Relaxed point defects in BaCu2O2 (I41/amd)

Each is one defect in a periodic cell, named by the atoms that it adds and removes. Nearby atoms may have rearranged, and its site needn't be the most stable one. Unless it was free, the lattice is the bulk crystal's, which may come from another functional.

Cu in place of one O atom (Ba10Cu21O19, charge +1), loosely relaxed in r2SCAN+rVV10:
50
Lattice="0 0 10.0228 -8.5247 -2.8416 5.0114 2.8416 -8.5247 5.0114" pbc="T T T"
Ba 0.02 -1.535 1.369
Ba -2.807 -1.476 3.818
O 0.007 -1.233 4.065
Cu 0 -5.66 4.982
Cu -5.662 -2.891 5.103
Cu 0.001 -2.707 5.141
O -0.002 -4.241 6.133
O -5.671 -4.345 6.213
Ba -2.829 -4.315 6.285
O -2.816 -7.142 6.379
O -2.803 -1.448 6.417
Cu -4.226 -7.229 7.51
Cu 1.404 -7.166 7.507
Cu -1.414 -7.148 7.529
Cu -4.241 -1.465 7.534
Cu -1.405 -1.467 7.581
O -5.682 -7.283 8.586
O -0.005 -7.164 8.663
O 0.009 -1.488 8.737
Ba -5.697 -4.258 8.807
Ba 0.001 -4.293 8.77
O -2.848 -10.018 8.937
O -2.874 -4.271 8.902
Cu -2.87 -8.575 10.042
Cu -2.873 -5.692 10.039
Cu -2.807 -2.836 10.025
Ba -5.708 -7.081 11.159
O -2.868 -7.131 11.159
O -2.752 -1.424 11.189
Ba -0.133 -7.185 11.284
O -5.682 -10.025 11.394
O -0.042 -4.319 11.411
O -5.712 -4.239 11.405
Cu -4.24 -9.989 12.514
Cu 1.385 -4.404 12.528
Cu -4.284 -4.296 12.537
Cu -1.469 -4.318 12.544
Cu -7.126 -4.277 12.556
O -2.827 -10.001 13.673
O -5.7 -6.908 13.674
O -2.875 -4.307 13.694
Ba -2.88 -7.132 13.809
O 0.006 -7.112 13.903
Cu -5.708 -8.736 14.036
Cu -5.678 -10.883 14.881
Cu -5.691 -5.68 14.998
Cu 0.041 -8.526 15.057
Cu -5.648 -8.727 16.246
Ba -2.666 -9.999 16.328
Ba -5.669 -10.124 18.895

Cu in place of one O atom (Ba10Cu21O19, charge -1), loosely relaxed in r2SCAN+rVV10:
50
Lattice="0 0 10.0228 -8.5247 -2.8416 5.0114 2.8416 -8.5247 5.0114" pbc="T T T"
Ba 0.01 -1.408 1.213
O -0.003 -1.802 3.756
Ba -2.739 -1.414 3.808
Cu 0.001 -3.252 4.846
Cu -0.006 -5.896 5.026
Cu -5.672 -2.579 5.093
Cu -0.004 -0.804 5.472
O 0.011 -4.499 6.186
O -5.64 -4.001 6.225
Ba -2.825 -4.261 6.346
O -2.78 -7.03 6.412
O -2.886 -1.461 6.422
Cu -4.296 -7.123 7.461
Cu 1.466 -7.127 7.483
Cu -1.386 -1.414 7.498
Cu -1.378 -7.1 7.559
Cu -4.299 -1.435 7.562
O 0.069 -7.164 8.655
O -5.703 -7.071 8.666
O 0.047 -1.506 8.668
O -2.877 -9.814 8.819
Ba -5.776 -4.278 8.8
Ba 0.076 -4.269 8.782
O -2.858 -4.267 8.912
Cu -2.861 -8.417 9.975
Cu -2.877 -5.651 10.082
Cu -2.824 -2.871 10.068
O -2.876 -7.08 11.216
O -2.788 -1.448 11.209
O -5.685 -9.953 11.284
Ba -5.702 -7.138 11.253
Ba -0.112 -7.099 11.255
O -0.08 -4.268 11.388
O -5.578 -4.246 11.373
Cu -4.287 -9.945 12.466
Cu 1.403 -4.309 12.488
Cu -7.074 -4.242 12.461
Cu -4.211 -4.264 12.57
Cu -1.43 -4.285 12.613
O -2.914 -9.932 13.666
O 0.001 -7.238 13.824
Ba -2.971 -7.128 13.847
O -5.733 -6.641 13.767
O -2.839 -4.286 13.772
Cu -5.68 -5.228 14.898
Cu 0.024 -8.638 14.974
Cu -5.678 -9.916 15.433
Cu -5.714 -7.678 15.45
Ba -2.721 -9.957 16.273
Ba -5.678 -9.968 18.647

Cu in place of one O atom (Ba10Cu21O19, charge -3), loosely relaxed in r2SCAN+rVV10:
50
Lattice="0 0 10.0228 -8.5247 -2.8416 5.0114 2.8416 -8.5247 5.0114" pbc="T T T"
Ba 0.062 -1.346 1.218
O -0.066 -1.852 3.693
Ba -2.78 -1.377 3.723
Cu -0.033 -5.787 4.924
Cu 0.004 -3.106 4.995
Cu -0.054 -0.485 5.066
Cu -5.611 -2.624 5.223
O 0.021 -4.477 6.189
Ba -2.854 -4.22 6.339
O -5.596 -4.077 6.328
O -2.872 -1.358 6.327
O -2.952 -6.83 6.444
Cu -1.322 -1.331 7.349
Cu -1.57 -7.063 7.584
Cu -4.22 -1.416 7.563
O -0.104 -7.239 8.598
Cu 1.936 -7.082 8.568
O 0.03 -1.454 8.629
O -5.694 -7.155 8.679
Ba -0.029 -4.161 8.734
O -2.827 -9.874 8.932
Ba -5.744 -4.475 8.864
O -2.934 -4.325 8.927
Cu -2.795 -2.889 10.03
Cu -2.835 -8.454 10.068
Cu -2.896 -5.667 10.155
O -2.637 -1.425 11.109
Ba -0.053 -7.024 11.187
Ba -5.713 -7.332 11.284
O -2.879 -7.097 11.285
O -5.532 -4.18 11.396
O -0.048 -4.23 11.356
O -5.709 -10.026 11.517
Cu -7.355 -4.068 12.026
Cu 1.431 -4.368 12.472
Cu -4.178 -4.318 12.592
Cu -1.412 -4.296 12.571
Cu -4.285 -9.989 12.696
O -5.838 -6.368 13.563
O -2.767 -9.984 13.748
O -0.03 -7.184 13.784
O -2.784 -4.372 13.782
Ba -2.897 -7.169 13.918
Cu -5.824 -7.866 14.743
Cu 0.045 -8.632 14.873
Cu -5.691 -5.26 14.968
Cu -5.513 -9.764 15.824
Ba -2.578 -10.052 16.357
Cu -4.706 -7.661 16.862
Ba -5.649 -10.015 18.886

Cu in place of one Ba atom (Ba9Cu21O20, charge -1), relaxed in r2SCAN+rVV10:
50
Lattice="0 0 10.0228 -8.5247 -2.8416 5.0114 2.8416 -8.5247 5.0114" pbc="T T T"
Ba -0.005 -1.558 1.277
Ba -2.919 -1.381 3.734
O -0.149 -1.303 3.905
Cu -0.181 -5.874 5.001
Cu -0.104 -2.686 5.085
Cu -5.713 -2.762 5.165
O 0.039 -4.307 6.003
Ba -2.877 -4.232 6.197
O -2.823 -6.973 6.306
O -5.647 -4.177 6.324
O -2.823 -1.435 6.363
Cu 1.453 -7.163 7.506
Cu -1.397 -7 7.456
Cu -1.4 -1.454 7.507
Cu -4.242 -1.435 7.53
Cu -4.161 -7.053 7.565
O 0.007 -7.064 8.619
Ba 0.23 -4.263 8.614
O -5.634 -7.148 8.682
O 0.009 -1.468 8.666
O -2.867 -4.25 8.783
O -2.944 -9.96 8.915
Ba -5.651 -4.316 8.944
Cu -2.767 -5.686 9.9
Cu -2.848 -8.474 9.972
Cu -6.869 -7.152 10.046
Cu -2.809 -2.881 9.98
O -2.556 -7.061 11.056
O -2.763 -1.486 11.16
Ba 0.076 -7.136 11.276
O 0.054 -4.345 11.32
O -5.655 -10.272 11.434
O -5.688 -3.886 11.439
Cu -4.235 -10.067 12.529
Cu -1.39 -4.323 12.457
Cu -7.126 -4.179 12.494
Cu -4.245 -4.161 12.486
Ba -3.169 -7.112 13.517
O -2.806 -4.295 13.602
O -2.83 -9.958 13.685
O -0.292 -7.243 13.841
O -5.74 -7.063 14.148
Cu -0.06 -8.651 14.96
Cu -5.663 -11.308 15.122
Cu -5.676 -8.454 15.308
Cu -5.688 -5.681 15.32
O -5.577 -9.95 16.339
Ba -2.812 -9.781 16.282
Cu -6.974 -7.154 17.395
Ba -5.685 -9.952 18.953

Cu in place of one Ba atom (Ba9Cu21O20, charge -2, atomic moments summing to 0.6 μB), loosely relaxed in r2SCAN+rVV10:
50
Lattice="0 0 10.0228 -8.5247 -2.8416 5.0114 2.8416 -8.5247 5.0114" pbc="T T T"
Ba -0.014 -1.603 1.206
Ba -2.871 -1.386 3.726
O -0.074 -1.366 3.86
Cu -0.131 -5.787 4.916
Cu -0.077 -2.809 4.975
Cu -5.71 -2.743 5.168
O -0.226 -4.316 6.006
Ba -2.904 -4.214 6.223
O -2.866 -6.959 6.313
O -5.696 -4.135 6.356
O -2.838 -1.413 6.365
Cu 1.458 -7.183 7.41
Cu -4.308 -7.044 7.471
Cu -1.434 -7.007 7.46
Cu -1.408 -1.448 7.51
Ba 0.323 -4.284 8.542
O 0.027 -7.08 8.553
O 0.025 -1.522 8.632
O -5.744 -7.127 8.662
O -2.919 -4.256 8.803
O -2.882 -9.936 8.919
Ba -5.661 -9.856 8.955
Ba -5.687 -4.396 8.977
Cu -2.792 -8.469 10.004
Cu -2.75 -5.654 9.958
Cu -2.849 -2.855 9.958
Cu -8.482 -2.875 10.116
Cu -6.654 -7.167 10.482
O -2.49 -7.049 11.081
O -2.8 -1.451 11.133
Ba 0.108 -7.142 11.218
O -0.013 -4.376 11.268
O -5.619 -10.402 11.405
O -5.68 -3.782 11.425
Cu -1.431 -4.331 12.432
Cu 1.424 -4.318 12.415
Cu -4.222 -10.074 12.502
Cu -7.121 -4.182 12.453
Cu -4.251 -4.114 12.469
Cu -1.412 -9.906 12.552
Ba -3.225 -7.081 13.499
O -2.832 -4.279 13.604
O -2.848 -9.864 13.682
O -0.079 -7.195 13.794
O -5.713 -7.091 14.268
Cu -0.008 -8.611 14.925
Cu -5.656 -8.496 15.412
Cu -5.691 -5.701 15.436
Ba -2.797 -9.738 16.279
O -5.569 -10.054 16.358
